Relaxed point defects in Cs4TaPV2N8 (I-42d)

Each is one defect in a periodic cell, named by the atoms that it adds and removes. Nearby atoms may have rearranged, and its site needn't be the most stable one. Unless it was free, the lattice is the bulk crystal's, which may come from another functional.

Cs in place of one N atom (Cs17N31P4Ta4V8, charge +3, atomic moments summing to 0.8 μB), loosely relaxed in r2SCAN+rVV10:
64
Lattice="4.1307 -4.1307 8.2433 -4.1307 4.1307 8.2433 -8.2614 -8.2614 0" pbc="T T T"
Cs -5.007 -5.578 0.891
N -3.42 -2.958 0.934
N -1.234 -1.112 0.983
N -7.348 -7.232 1.31
V -2.255 -2.027 2.059
V -6.769 -6.565 2.853
N -6.932 -4.786 2.963
N -1.225 -3.153 2.967
N -3.197 -0.976 3.148
N -5.267 -7.312 3.419
P -4.192 -8.305 4.152
Cs -4.151 -4.12 4.238
Cs -0.256 -0.292 4.223
N -3.151 -7.404 5.037
N -5.096 -0.914 4.981
N -5.097 -9.223 5.138
N -9.155 -5.43 5.121
N -1.089 -5.342 5.135
N -3.124 0.882 5.091
N 0.974 -2.923 5.199
N -7.36 -2.801 5.324
V -2.137 -6.375 6.081
V -6.115 -1.807 6.12
V -6.208 -10.142 6.204
Cs -6.144 -6.413 6.24
V -2.023 1.853 6.152
Cs -2.179 -2.028 6.312
N -5.162 -11.244 7.138
N -3.172 -5.356 7.103
N -11.257 -5.241 7.121
N -1.008 -7.417 7.153
N -5.164 -2.886 7.16
N -6.939 -0.506 7.178
N -7.224 -9.13 7.3
N -1.01 0.843 7.253
Cs -8.234 -4.407 8.016
Cs 0.035 -4.087 8.057
Ta -4.149 -4.135 8.227
P -0.005 -0.012 8.237
Ta -4.138 4.111 8.233
Cs -4.225 -8.24 8.423
Cs -4.083 0.051 8.357
N -7.428 -7.241 9.205
N -0.874 -1.038 9.169
N -5.369 -5.136 9.32
N -2.923 -3.138 9.32
Cs -10.27 -6.182 10.314
V -6.457 -6.164 10.295
Cs -1.937 -6.026 10.259
V -1.839 -2.073 10.283
Cs 1.917 -2.09 10.306
Cs -6.099 -2.166 10.363
N -5.413 -7.172 11.349
N -7.494 -5.075 11.329
N -2.919 -1.021 11.26
N -0.837 -3.107 11.389
Cs -8.231 -8.188 12.308
Cs -4.042 -4.141 12.3
P 0.047 -4.108 12.328
Ta -4.136 0.001 12.335
Ta -4.136 -8.168 12.383
Cs -6.343 -6.085 14.203
Cs -1.788 -1.973 14.166
P -3.718 -3.523 15.999

Cs in place of one N atom (Cs17N31P4Ta4V8, charge +1, atomic moments summing to 0.8 μB), loosely relaxed in r2SCAN+rVV10:
64
Lattice="4.1307 -4.1307 8.2433 -4.1307 4.1307 8.2433 -8.2614 -8.2614 0" pbc="T T T"
Cs -4.864 -5.406 0.827
N -3.383 -3.01 0.954
N -1.202 -1.147 1.008
N -7.281 -7.241 1.225
V -2.297 -2.108 2.053
V -6.663 -6.551 2.732
N -6.912 -4.799 2.956
N -1.245 -3.25 3.006
N -3.208 -1.017 3.149
N -5.228 -7.352 3.373
Cs -0.248 -0.322 4.141
P -4.091 -0.024 4.082
P -4.173 -8.326 4.163
Cs -4.202 -4.054 4.298
N -3.148 -7.441 5.049
N -5.103 -0.921 4.992
N -5.111 -9.237 5.128
N -9.17 -5.429 5.117
N -3.086 0.838 5.068
N -1.041 -5.404 5.217
N 0.954 -2.914 5.207
N -7.381 -2.82 5.328
V -2.006 1.816 6.134
V -6.208 -10.166 6.2
Cs -6.188 -6.421 6.208
V -2.188 -6.378 6.156
V -6.215 -1.72 6.178
Cs -2.182 -2.007 6.34
N -5.156 -11.284 7.118
N -3.289 -5.272 7.051
N -7.152 -0.487 7.078
N -3.004 2.942 7.126
N -0.979 0.814 7.235
N -7.191 -9.149 7.326
N -1.235 -7.386 7.337
N -5.251 -2.775 7.285
Cs -8.251 -4.383 8.022
Cs 0.085 -4.092 8.048
Ta -4.196 -4.07 8.237
P 0.019 -0.02 8.237
Ta -4.142 4.06 8.22
Cs -4.205 -8.258 8.429
Cs -4.192 0.045 8.376
N -7.412 -7.234 9.191
N -0.854 -1.025 9.183
N -5.383 -5.111 9.337
N -2.909 -3.126 9.314
Cs -1.948 -6.025 10.233
Cs -10.288 -6.23 10.303
V -6.437 -6.168 10.294
V -1.824 -2.075 10.284
Cs 1.943 -2.143 10.321
Cs -6.105 -2.204 10.493
N -5.379 -7.179 11.334
N -2.892 -1.033 11.283
N -7.478 -5.124 11.354
N -0.807 -3.128 11.358
Cs -8.164 -8.134 12.267
Cs -4.013 -4.116 12.33
Ta -4.114 -8.178 12.384
Ta -4.146 -0.048 12.372
Cs -1.613 -1.946 14.047
Cs -6.309 -6.048 14.274
P -3.708 -3.161 15.799

Ta in place of one N atom (Cs16N31P4Ta5V8, charge +2, atomic moments summing to 1.7 μB), loosely relaxed in r2SCAN+rVV10:
64
Lattice="4.1307 -4.1307 8.2433 -4.1307 4.1307 8.2433 -8.2614 -8.2614 0" pbc="T T T"
N -6.745 -6.758 0.547
N -3.075 -2.892 0.769
N -0.846 -0.977 1.282
V -2.119 -1.995 2.057
V -6.413 -6.661 2.544
N -6.836 -4.666 2.521
N -1.278 -3.223 3.072
N -3.157 -0.955 3.111
N -5.137 -7.461 3.463
P -4.052 0.03 4.077
Ta -0.058 -4.228 4.174
Cs -4.129 -4.083 4.216
Cs -0.116 -0.232 4.232
P -4.151 -8.428 4.292
N -9.134 -5.403 5.027
N -5.064 -0.879 4.997
N -7.206 -2.899 5.066
N -3.082 0.907 5.062
N -5.096 -9.339 5.244
N -3.118 -7.547 5.207
N 0.942 -2.997 5.249
N -1.016 -5.502 5.317
Cs -6.343 -6.193 6.107
V -6.145 -1.823 6.076
V -1.987 1.896 6.101
V -6.254 -10.235 6.265
V -2.153 -6.485 6.268
Cs -2.143 -1.988 6.28
N -11.281 -5.214 7.067
N -5.157 -2.91 7.103
N -7.157 -0.73 7.11
N -3.222 -5.389 7.158
N -0.999 0.881 7.223
N -7.282 -9.168 7.318
N 2.98 -3.114 7.259
N -1.238 -7.633 7.565
Cs -8.263 -4.146 8.063
Cs 0.038 -4.139 8.101
Cs -4.639 -8.053 8.228
Ta -4.187 -4.105 8.25
Ta -12.227 -4.04 8.245
P -0.036 0.009 8.229
P -8.025 0.112 8.193
Cs -4.131 0.001 8.396
Ta -1.872 -9.106 9.033
N -7.455 -7.213 9.187
N -0.931 -0.974 9.186
N -5.457 -5.043 9.348
N -2.926 -3.115 9.315
V -6.478 -6.17 10.303
Cs -1.896 -5.879 10.346
Cs -6.458 -2.116 10.338
V -1.848 -2.058 10.301
Cs 1.939 -2.118 10.307
Cs -1.986 1.974 10.346
N -5.345 -7.232 11.231
N -2.946 -1.055 11.316
N -0.813 -3.102 11.364
N -7.44 -5.233 11.493
Ta -4.04 -8.232 12.175
Cs -4.134 -4.042 12.239
Cs -0.01 -0.036 12.429
Cs -6.115 -6.219 14.111
Cs -1.913 -2.129 14.376

Ta in place of one N atom (Cs16N31P4Ta5V8, charge +4), loosely relaxed in r2SCAN+rVV10:
64
Lattice="4.1307 -4.1307 8.2433 -4.1307 4.1307 8.2433 -8.2614 -8.2614 0" pbc="T T T"
N -6.756 -6.86 0.707
N -3.117 -2.953 0.837
N -0.868 -0.99 1.23
V -2.133 -2.014 2.075
V -6.414 -6.625 2.55
N -6.833 -4.764 2.556
N -1.261 -3.195 3.095
N -3.151 -0.962 3.114
N -5.138 -7.378 3.414
Ta -0.05 -4.23 4.19
Cs -4.11 -4.069 4.231
Cs -0.113 -0.262 4.225
P -4.144 -8.391 4.268
N -9.077 -5.418 4.984
N -5.062 -0.87 5.016
N -3.061 0.904 5.044
N -7.204 -2.884 5.07
N -5.145 -9.251 5.186
N -3.124 -7.506 5.18
N -1 -5.509 5.349
N 0.968 -3.002 5.255
Cs -6.31 -6.202 6.113
V -6.143 -1.817 6.088
V -1.974 1.881 6.079
V -6.249 -10.205 6.243
V -2.143 -6.491 6.275
Cs -2.147 -1.994 6.311
N -11.256 -5.215 7.023
N -5.158 -2.911 7.098
N -7.189 -0.748 7.138
N -5.204 -11.297 7.226
N -3.194 -5.405 7.171
N -0.986 0.878 7.195
N -7.27 -9.166 7.315
N -1.289 -7.698 7.647
Cs -8.247 -4.134 8.048
Cs 0.061 -4.135 8.111
Ta -12.252 -4.09 8.204
Ta -4.177 -4.106 8.24
P -0.034 0.008 8.223
P -8.038 0.077 8.222
Cs -4.65 -8.041 8.263
Cs -4.131 0.001 8.389
Ta -1.934 -9.126 9.006
N -7.445 -7.204 9.166
N -0.932 -0.966 9.183
N -5.453 -5.047 9.328
N -2.93 -3.114 9.316
V -6.488 -6.148 10.285
Cs -6.413 -2.099 10.325
V -1.853 -2.055 10.298
Cs 1.932 -2.116 10.311
Cs -1.976 1.973 10.322
Cs -1.909 -5.884 10.372
N -5.365 -7.207 11.238
N -2.95 -1.055 11.32
N -0.812 -3.108 11.362
N -7.456 -5.181 11.459
Ta -4.06 -8.192 12.189
Cs -4.148 -4.055 12.232
P 0.073 -4.101 12.319
Cs -0.029 -0.045 12.405
Cs -6.161 -6.229 14.112
Cs -1.916 -2.143 14.376

Ta in place of one N atom (Cs16N31P4Ta5V8, charge -2), relaxed in r2SCAN+rVV10:
64
Lattice="4.1307 -4.1307 8.2433 -4.1307 4.1307 8.2433 -8.2614 -8.2614 0" pbc="T T T"
N -6.715 -6.936 0.556
N -2.932 -2.835 0.71
N -0.815 -0.835 1.383
V -2.078 -1.958 2.035
V -6.229 -6.213 2.324
N -3.181 -0.918 3.009
N -7.345 -5.007 3.073
N -1.254 -3.177 3.073
N -5.064 -7.152 3.392
P -4.205 -8.232 4.192
Cs -4.003 -4.188 4.224
Ta -0.045 -4.187 4.177
Cs -0.04 0.027 4.164
N -5.083 -1.067 4.804
N -5.206 -9.155 5.125
N -3.166 0.784 5.08
N -3.1 -7.505 5.157
N -9.392 -5.362 5.233
N 0.934 -2.91 5.236
N -1.021 -5.398 5.314
N -7.395 -2.822 5.324
Cs -6.227 -6.231 6.14
V -6.035 -1.911 6.083
V -6.264 -10.11 6.23
Cs -2.092 -1.965 6.21
V -2.162 1.813 6.185
V -2.04 -6.558 6.285
N -4.997 -3.085 6.983
N -3.273 2.904 7.104
N -5.265 -11.227 7.211
N -0.808 -7.632 7.233
N -6.617 -0.664 7.209
N -7.292 -9.072 7.314
N -1.128 0.825 7.297
N -3.088 -5.559 7.362
Cs -8.291 -4.211 8.064
Cs 0 -4.169 8.108
P -7.761 0.064 8.112
Ta -4.118 -4.214 8.264
P -0.08 0.019 8.258
Ta -1.543 -9.331 8.547
Cs -4.54 -8.116 8.491
Cs -4.043 -0.005 8.47
N -7.561 -7.178 9.214
N -0.893 -1.041 9.204
N -2.928 -3.148 9.334
N -5.436 -5.091 9.358
Cs -1.901 -6.297 10.277
V -6.557 -6.137 10.311
Cs -6.387 -2.168 10.264
V -1.867 -2.09 10.307
Cs 1.903 -2.135 10.344
Cs -10.295 -6.127 10.39
N -5.562 -7.191 11.339
N -2.947 -1.048 11.316
N -7.575 -5.101 11.372
N -0.852 -3.105 11.392
P 0.029 -4.176 12.269
Cs -4.071 -4.136 12.251
Cs -0.12 -0.052 12.377
Ta -4.309 -8.154 12.461
Cs -6.446 -6.138 14.029
Cs -1.939 -2.137 14.334
Ta -8.148 -8.142 16.476

Ta in place of one N atom (Cs16N31P4Ta5V8, charge +3, atomic moments summing to 0.8 μB), loosely relaxed in r2SCAN+rVV10:
64
Lattice="4.1307 -4.1307 8.2433 -4.1307 4.1307 8.2433 -8.2614 -8.2614 0" pbc="T T T"
N -6.698 -6.804 0.608
N -3.107 -2.938 0.82
N -0.87 -0.993 1.249
V -2.126 -2.008 2.071
V -6.377 -6.582 2.505
N -6.874 -4.743 2.546
N -1.256 -3.203 3.089
N -3.158 -0.965 3.121
N -5.137 -7.435 3.397
P -4.057 0.028 4.08
Ta -0.047 -4.229 4.187
Cs -4.113 -4.067 4.227
Cs -0.108 -0.254 4.216
P -4.159 -8.4 4.264
N -9.105 -5.409 5.019
N -5.068 -0.872 5.012
N -7.211 -2.892 5.074
N -3.072 0.902 5.057
N -5.117 -9.291 5.216
N -3.133 -7.518 5.182
N -1.015 -5.5 5.328
N 0.971 -3.007 5.261
Cs -6.312 -6.225 6.097
V -6.147 -1.821 6.086
V -1.985 1.884 6.098
V -6.238 -10.218 6.258
V -2.152 -6.488 6.264
Cs -2.148 -1.993 6.307
N -11.275 -5.226 7.06
N -5.159 -2.911 7.102
N -7.172 -0.744 7.136
N -3.215 -5.402 7.162
N -0.992 0.873 7.208
N -7.265 -9.165 7.32
N 3.05 -3.06 7.255
N -1.255 -7.653 7.589
Cs -8.25 -4.136 8.049
Cs 0.06 -4.138 8.11
Ta -12.222 -4.062 8.244
Ta -4.182 -4.108 8.242
P -0.032 0.005 8.226
P -8.039 0.092 8.208
Cs -4.653 -8.036 8.265
Cs -4.136 -0.001 8.396
Ta -1.945 -9.084 8.978
N -7.449 -7.208 9.174
N -0.925 -0.976 9.185
N -5.457 -5.041 9.338
N -2.925 -3.121 9.314
V -6.489 -6.153 10.292
Cs -6.439 -2.102 10.327
V -1.85 -2.061 10.298
Cs 1.939 -2.127 10.322
Cs -1.984 1.979 10.333
Cs -1.909 -5.887 10.368
N -5.365 -7.216 11.238
N -2.946 -1.058 11.318
N -0.815 -3.108 11.366
N -7.451 -5.213 11.476
Ta -4.068 -8.206 12.19
Cs -4.145 -4.048 12.236
Cs -0.022 -0.047 12.418
Cs -6.154 -6.225 14.101
Cs -1.908 -2.135 14.393

Ta in place of one N atom (Cs16N31P4Ta5V8, charge +1, atomic moments summing to 0.9 μB), loosely relaxed in r2SCAN+rVV10:
64
Lattice="4.1307 -4.1307 8.2433 -4.1307 4.1307 8.2433 -8.2614 -8.2614 0" pbc="T T T"
N -6.738 -6.727 0.522
N -3.061 -2.872 0.739
N -0.845 -0.971 1.298
V -2.115 -1.989 2.052
V -6.431 -6.643 2.526
N -6.847 -4.655 2.517
N -1.277 -3.228 3.066
N -3.166 -0.952 3.11
N -5.138 -7.45 3.441
P -4.053 0.027 4.079
Ta -0.059 -4.229 4.174
Cs -4.133 -4.103 4.22
Cs -0.116 -0.221 4.218
P -4.164 -8.417 4.278
N -9.151 -5.412 5.04
N -5.069 -0.887 4.989
N -7.21 -2.918 5.077
N -3.094 0.901 5.072
N -5.111 -9.332 5.233
N -3.123 -7.551 5.195
N -1.02 -5.498 5.304
N 0.936 -2.994 5.253
Cs -6.354 -6.205 6.099
V -6.14 -1.837 6.074
V -1.994 1.896 6.112
V -6.251 -10.234 6.267
V -2.149 -6.496 6.267
Cs -2.148 -1.985 6.276
N -11.283 -5.215 7.094
N -5.148 -2.911 7.11
N -7.131 -0.732 7.114
N -3.222 -5.393 7.169
N -1.002 0.875 7.231
N -7.279 -9.163 7.321
N 2.984 -3.101 7.267
N -1.212 -7.625 7.528
Cs -8.278 -4.135 8.068
Cs 0.032 -4.142 8.098
Cs -4.633 -8.062 8.238
P -0.036 0.007 8.233
P -8.008 0.115 8.184
Ta -4.183 -4.115 8.254
Ta -12.211 -4.018 8.268
Cs -4.13 0.003 8.393
Ta -1.841 -9.088 9.038
N -7.46 -7.215 9.193
N -0.925 -0.98 9.19
N -2.923 -3.121 9.319
N -5.459 -5.047 9.352
V -6.479 -6.176 10.309
Cs -1.89 -5.89 10.348
Cs -6.459 -2.12 10.333
V -1.848 -2.062 10.304
Cs 1.932 -2.127 10.308
Cs -1.994 1.975 10.351
N -5.351 -7.241 11.238
N -2.941 -1.055 11.319
N -0.817 -3.098 11.37
N -7.453 -5.236 11.486
Ta -4.037 -8.251 12.172
Cs -4.122 -4.046 12.248
Cs -0.009 -0.04 12.436
Cs -6.123 -6.213 14.109
Cs -1.9 -2.127 14.385

Ta in place of one N atom (Cs16N31P4Ta5V8, charge -1, atomic moments summing to 0.4 μB), loosely relaxed in r2SCAN+rVV10:
64
Lattice="4.1307 -4.1307 8.2433 -4.1307 4.1307 8.2433 -8.2614 -8.2614 0" pbc="T T T"
Ta -5.637 -5.427 0.296
N -3.036 -2.846 0.742
N -6.781 -7.121 0.792
N -0.874 -0.941 1.308
V -2.126 -2 2.046
V -6.217 -6.257 2.421
N -7.308 -4.945 3.004
N -3.183 -0.932 3.018
N -1.292 -3.218 3.082
N -5.051 -7.146 3.49
Cs -0.045 -0.02 4.123
P -4.177 -8.254 4.22
Ta -0.031 -4.191 4.169
Cs -4.081 -4.144 4.262
N -5.068 -1.026 4.834
N -3.125 0.8 5.05
N -5.17 -9.188 5.141
N -3.075 -7.527 5.193
N -9.332 -5.364 5.216
N 0.947 -2.927 5.225
N -0.937 -5.462 5.317
N -7.355 -2.814 5.282
V -6.084 -1.827 6.082
V -6.245 -10.123 6.229
Cs -6.237 -6.265 6.172
Cs -2.092 -1.948 6.21
V -2.116 1.812 6.162
V -2.041 -6.519 6.265
N -5.077 -2.94 7.084
N -6.813 -0.53 7.066
N -3.223 2.899 7.073
N -5.234 -11.218 7.216
N -3.121 -5.435 7.245
N -7.271 -9.091 7.314
N -1.089 0.822 7.278
N -1.094 -7.65 7.443
Cs -8.264 -4.259 8.038
Cs 0.012 -4.142 8.11
P -7.877 0.089 8.136
Ta -4.137 -4.155 8.247
Ta -12.299 -4.079 8.226
P -0.051 0.017 8.249
Cs -4.411 -8.117 8.437
Cs -4.093 -0.005 8.433
N -7.512 -7.179 9.194
N -0.879 -1.022 9.205
N -2.91 -3.132 9.323
N -5.403 -5.09 9.354
Cs -1.896 -6.253 10.265
V -6.527 -6.132 10.304
Cs -6.414 -2.153 10.296
V -1.851 -2.074 10.296
Cs 1.944 -2.106 10.308
Cs -10.271 -6.145 10.359
N -5.537 -7.18 11.326
N -2.932 -1.029 11.296
N -7.545 -5.085 11.373
N -0.838 -3.098 11.375
Cs -4.081 -4.112 12.232
P 0.042 -4.155 12.268
Ta -4.278 -8.147 12.435
Cs -0.089 -0.048 12.358
Cs -6.42 -6.16 14.024
Cs -1.916 -2.097 14.337

Ta in place of one Cs atom (Cs15N32P4Ta5V8, charge +4), loosely relaxed in r2SCAN+rVV10:
64
Lattice="4.1307 -4.1307 8.2433 -4.1307 4.1307 8.2433 -8.2614 -8.2614 0" pbc="T T T"
N -4.887 -5.354 0.997
N -3.308 -3.125 1.021
N -6.995 -7.336 1.146
N -1.292 -0.971 1.091
V -5.948 -6.289 2.094
V -2.316 -2.051 2.11
N -6.945 -5.24 3.112
N -1.218 -3.092 3.092
N -3.348 -1.06 3.225
Cs -0.103 0.032 4.012
Cs -3.933 -4.269 4.183
Ta -0.054 -4.142 4.201
N -5.308 -8.935 4.91
N -9.403 -5.239 5.042
N -5.285 -0.79 5.11
N -3.198 0.88 5.066
N -3.094 -7.456 5.202
N 0.986 -2.887 5.249
N -7.263 -2.949 5.263
N -1.08 -5.328 5.393
V -2.157 1.874 6.11
V -6.226 -10.021 6.157
Cs -6.106 -6.29 6.157
V -6.106 -1.945 6.185
Cs -2.073 -1.878 6.192
V -2.051 -6.474 6.339
N -4.876 -2.996 6.871
N -5.112 -11.061 7.137
N -3.214 2.935 7.11
N -0.86 -7.644 7.231
N -1.018 0.949 7.21
N -7.243 -9.029 7.288
N -3.179 -5.499 7.442
Cs -8.632 -4.507 7.812
N -7.017 -1.3 7.919
P -8.281 -8.168 8.229
Cs -0.043 -4.08 8.165
Ta 4.066 -4.104 8.241
Ta -4.209 -4.069 8.29
P -8.183 -0.082 8.343
Cs -4.098 -8.358 8.357
Cs -4.179 -0.025 8.488
N -7.413 -7.062 9.139
N -0.882 -0.891 9.225
N -2.981 -3.037 9.273
N -6.009 -4.211 9.451
Ta -7.201 -2.646 9.504
V -6.453 -6.074 10.312
V -1.871 -1.987 10.307
Cs 1.876 -2.028 10.285
Cs -10.288 -6.224 10.414
Cs -1.92 -6.191 10.371
N -5.127 -7.059 11.017
N -8.458 -3.11 11.05
N -2.936 -0.992 11.334
N -0.905 -3.112 11.356
N -7.336 -5.399 11.661
Cs -4.208 -3.96 12.169
Ta -4.122 -8.219 12.28
P -8.142 -4.179 12.41
P -0.08 -4.118 12.35
Cs -0.067 -0.002 12.534
Cs -6.166 -6.112 14.393
Cs -2.109 -2.17 14.484

Ta in place of one Cs atom (Cs15N32P4Ta5V8, charge +3, atomic moments summing to 0.6 μB), loosely relaxed in r2SCAN+rVV10:
64
Lattice="4.1307 -4.1307 8.2433 -4.1307 4.1307 8.2433 -8.2614 -8.2614 0" pbc="T T T"
N -3.272 -3.104 1
N -6.974 -7.313 1.115
N -4.84 -5.305 1.068
N -1.275 -0.94 1.105
V -5.923 -6.287 2.096
V -2.306 -2.032 2.111
N -6.946 -5.257 3.115
N -1.21 -3.056 3.102
N -3.371 -1.058 3.211
Cs -0.091 0.031 4.011
Cs -3.922 -4.269 4.182
Ta -0.063 -4.136 4.202
N -5.308 -8.943 4.921
N -9.419 -5.266 5.002
N -5.308 -0.795 5.106
N -3.213 0.866 5.068
N -3.091 -7.466 5.211
N -7.275 -2.963 5.252
N 0.984 -2.894 5.252
N -1.085 -5.322 5.405
V -2.161 1.855 6.102
V -6.226 -10.023 6.161
Cs -6.102 -6.291 6.155
V -6.124 -1.957 6.188
Cs -2.086 -1.878 6.191
V -2.056 -6.475 6.35
N -4.883 -3.006 6.866
N -5.102 -11.068 7.129
N -3.22 2.926 7.094
N -1.043 0.9 7.193
N -7.226 -9.033 7.299
N -0.865 -7.638 7.25
N -3.192 -5.513 7.453
Cs -8.631 -4.495 7.778
N -7.034 -1.303 7.883
P -8.29 -8.171 8.218
Cs -0.051 -4.084 8.161
Ta 4.085 -4.1 8.233
Ta -4.217 -4.068 8.297
P -8.161 -0.079 8.346
Cs -4.103 -8.366 8.365
Cs -4.199 -0.026 8.51
N -7.422 -7.059 9.135
N -0.877 -0.897 9.228
N -2.968 -3.032 9.255
N -5.99 -4.213 9.46
Ta -7.138 -2.576 9.596
V -6.456 -6.064 10.301
V -1.877 -1.986 10.305
Cs 1.86 -2.034 10.285
Cs -10.279 -6.214 10.396
Cs -1.922 -6.213 10.368
N -5.129 -7.063 11.003
N -8.488 -3.132 11.063
N -2.951 -0.988 11.331
N -0.921 -3.109 11.36
N -7.335 -5.405 11.669
Cs -4.209 -3.958 12.157
Ta -4.131 -8.233 12.266
P -8.145 -4.183 12.412
P -0.099 -4.124 12.35
Cs -0.066 -0.003 12.534
Cs -6.145 -6.107 14.392
Cs -2.1 -2.166 14.486

V in place of one N atom (Cs16N31P4Ta4V9, charge +2, atomic moments summing to 1.8 μB), loosely relaxed in r2SCAN+rVV10:
64
Lattice="4.1307 -4.1307 8.2433 -4.1307 4.1307 8.2433 -8.2614 -8.2614 0" pbc="T T T"
N -1.476 -1.273 0.798
N -7.387 -7.498 1.259
N -3.599 -3.463 1.286
V -4.763 -4.928 2.043
V -2.377 -2.166 2.061
V -6.432 -6.547 2.391
N -6.758 -4.811 2.793
N -1.209 -3.121 2.981
N -3.275 -1.045 3.117
N -4.883 -7.054 3.161
Ta -8.155 -4.102 4.045
Ta 0.023 -4.096 4.118
Cs -0.182 -0.21 4.068
P -4.084 0.014 4.105
Cs -4.034 -4.024 4.575
N -5.184 -9.02 5.002
N -5.108 -0.856 5.043
N -3.027 0.831 5.048
N -3.06 -7.4 5.081
N -9.128 -5.407 5.087
N -0.997 -5.32 5.189
N -7.256 -2.883 5.212
N 0.994 -2.845 5.193
V -1.99 1.863 6.122
V -6.167 -10.056 6.153
V -2.04 -6.396 6.171
V -6.146 -1.824 6.158
Cs -6.238 -6.323 6.254
Cs -2.023 -1.915 6.351
N -5.109 -11.178 7.078
N -5.1 -2.905 7.138
N -3.076 2.956 7.069
N -0.971 -7.398 7.225
N -3.091 -5.329 7.162
N -7.181 -9.087 7.289
N -7.122 -0.782 7.257
N -0.977 0.883 7.256
Cs -8.272 -4.07 8.143
Cs 0.012 -4.124 8.065
P -8.231 -8.239 8.235
Ta -4.108 -4.117 8.256
Cs -4.107 0.061 8.345
Cs -4.106 -8.204 8.358
N -7.396 -7.219 9.212
N -0.837 -1.012 9.164
N -5.346 -5.128 9.324
N -2.905 -3.08 9.347
Cs -10.176 -6.234 10.308
V -6.406 -6.175 10.304
Cs -2.01 -5.941 10.331
Cs -6.047 -2.143 10.328
V -1.807 -2.037 10.304
Cs 1.946 -2.049 10.261
N -5.304 -7.217 11.299
N -2.868 -0.965 11.279
N -7.4 -5.101 11.379
N -0.806 -3.088 11.4
Cs -4.16 -4.191 12.322
P -8.219 -4.076 12.349
Cs -8.204 -8.27 12.458
Cs -2.06 -2.199 14.28
Cs -6.258 -6.109 14.393
P -4.154 -4.204 16.378
Ta -0.153 -0.147 16.405

V in place of one N atom (Cs16N31P4Ta4V9, charge +4), loosely relaxed in r2SCAN+rVV10:
64
Lattice="4.1307 -4.1307 8.2433 -4.1307 4.1307 8.2433 -8.2614 -8.2614 0" pbc="T T T"
N -1.456 -1.235 0.822
N -7.277 -7.484 1.255
N -3.704 -3.641 1.42
V -4.883 -5.126 2.137
V -2.39 -2.174 2.075
V -6.496 -6.793 2.635
N -6.626 -4.925 2.799
N -4.636 -6.867 2.916
N -1.231 -3.115 2.994
N -3.293 -1.062 3.122
Ta -8.137 -4.112 4.034
Cs -0.319 -0.245 4.045
Ta 0.027 -4.099 4.133
P -4.104 0.012 4.122
Cs -3.967 -4.01 4.586
N -5.39 -8.77 4.766
N -9.1 -5.427 5.048
N -3.083 -7.368 5.073
N -5.121 -0.849 5.083
N -3.041 0.844 5.058
N -0.956 -5.328 5.242
N -7.217 -2.922 5.198
N 1.018 -2.822 5.179
V -6.177 -9.979 6.089
V -1.998 1.874 6.123
V -2.036 -6.397 6.189
V -6.149 -1.844 6.185
Cs -6.239 -6.25 6.315
Cs -2.026 -1.902 6.392
N -5.071 -11.081 7.035
N -5.097 -2.917 7.139
N -3.094 3.008 7.051
N -7.195 -9.053 7.231
N -3.069 -5.327 7.173
N -1.027 -7.439 7.307
N -7.187 -0.865 7.328
N -0.993 0.911 7.263
Cs -8.291 -4.074 8.148
Cs 0.011 -4.111 8.073
P -8.237 -8.228 8.227
Ta -4.094 -4.12 8.265
Cs -4.102 0.076 8.319
Cs -4.09 -8.242 8.356
N -7.375 -7.221 9.194
N -0.832 -1.01 9.154
N -5.329 -5.146 9.325
N -2.895 -3.076 9.348
Cs 1.922 -2.028 10.244
Cs -10.172 -6.271 10.282
V -6.395 -6.175 10.294
Cs -2.012 -5.958 10.324
Cs -5.934 -2.116 10.299
V -1.809 -2.035 10.308
N -5.272 -7.231 11.284
N -2.883 -0.962 11.281
N -7.41 -5.079 11.357
N -0.818 -3.099 11.407
Cs -4.147 -4.182 12.328
P -8.199 -4.006 12.283
Cs -8.224 -8.279 12.433
Cs -2.072 -2.202 14.297
Cs -6.237 -6.113 14.364
P -4.185 -4.235 16.428
Ta -0.15 -0.087 16.387

V in place of one N atom (Cs16N31P4Ta4V9, charge +3, atomic moments summing to 2.7 μB), loosely relaxed in r2SCAN+rVV10:
64
Lattice="4.1307 -4.1307 8.2433 -4.1307 4.1307 8.2433 -8.2614 -8.2614 0" pbc="T T T"
N -1.464 -1.169 0.796
N -3.644 -3.52 1.325
N -7.256 -7.604 1.442
V -4.907 -5.093 1.995
V -2.382 -2.141 2.047
N -4.57 -6.922 2.756
V -6.416 -7.025 2.904
N -6.69 -5.154 2.941
N -1.199 -3.077 2.966
N -3.281 -1.031 3.116
Ta -8.123 -4.182 4.057
Ta 0.025 -4.08 4.112
Cs -0.398 -0.236 4.088
P -4.1 0.02 4.129
N -5.562 -8.548 4.524
Cs -3.99 -4.02 4.544
N -3.117 -7.369 5.035
N -9.15 -5.406 5.126
N -5.106 -0.865 5.066
N -3.07 0.865 5.089
N -0.998 -5.276 5.193
N -7.194 -2.951 5.182
N 1.043 -2.831 5.202
V -6.187 -9.955 6.076
V -2.056 -6.392 6.149
V -6.145 -1.852 6.172
V -2.024 1.892 6.171
Cs -6.211 -6.204 6.384
Cs -2.078 -1.931 6.428
N -5.017 -10.975 7.041
N -3.104 3.033 7.116
N -7.214 -9.033 7.186
N -0.973 -7.387 7.187
N -3.085 -5.346 7.179
N -5.101 -2.918 7.17
N -7.167 -0.827 7.25
N -1.019 0.907 7.301
Cs -0.024 -4.124 8.078
P -8.243 -8.232 8.232
Ta 4.017 -4.152 8.218
Cs -8.299 -4.066 8.178
Ta -4.102 -4.135 8.278
Cs -4.14 0.11 8.302
Cs -4.019 -8.268 8.42
N -0.81 -1.044 9.145
N -7.357 -7.25 9.194
N -5.328 -5.149 9.367
N -2.886 -3.1 9.358
Cs 1.937 -2.029 10.245
Cs -10.167 -6.325 10.266
V -6.377 -6.216 10.319
Cs -5.947 -2.055 10.272
V -1.808 -2.044 10.308
Cs -2.006 -5.99 10.383
N -5.244 -7.286 11.274
N -2.885 -0.959 11.266
N -7.403 -5.165 11.419
N -0.819 -3.085 11.417
P -8.209 -3.974 12.188
Cs -4.142 -4.163 12.305
Cs -8.206 -8.295 12.463
Cs -6.171 -6.11 14.311
Cs -2.086 -2.197 14.292
P -4.19 -4.217 16.379
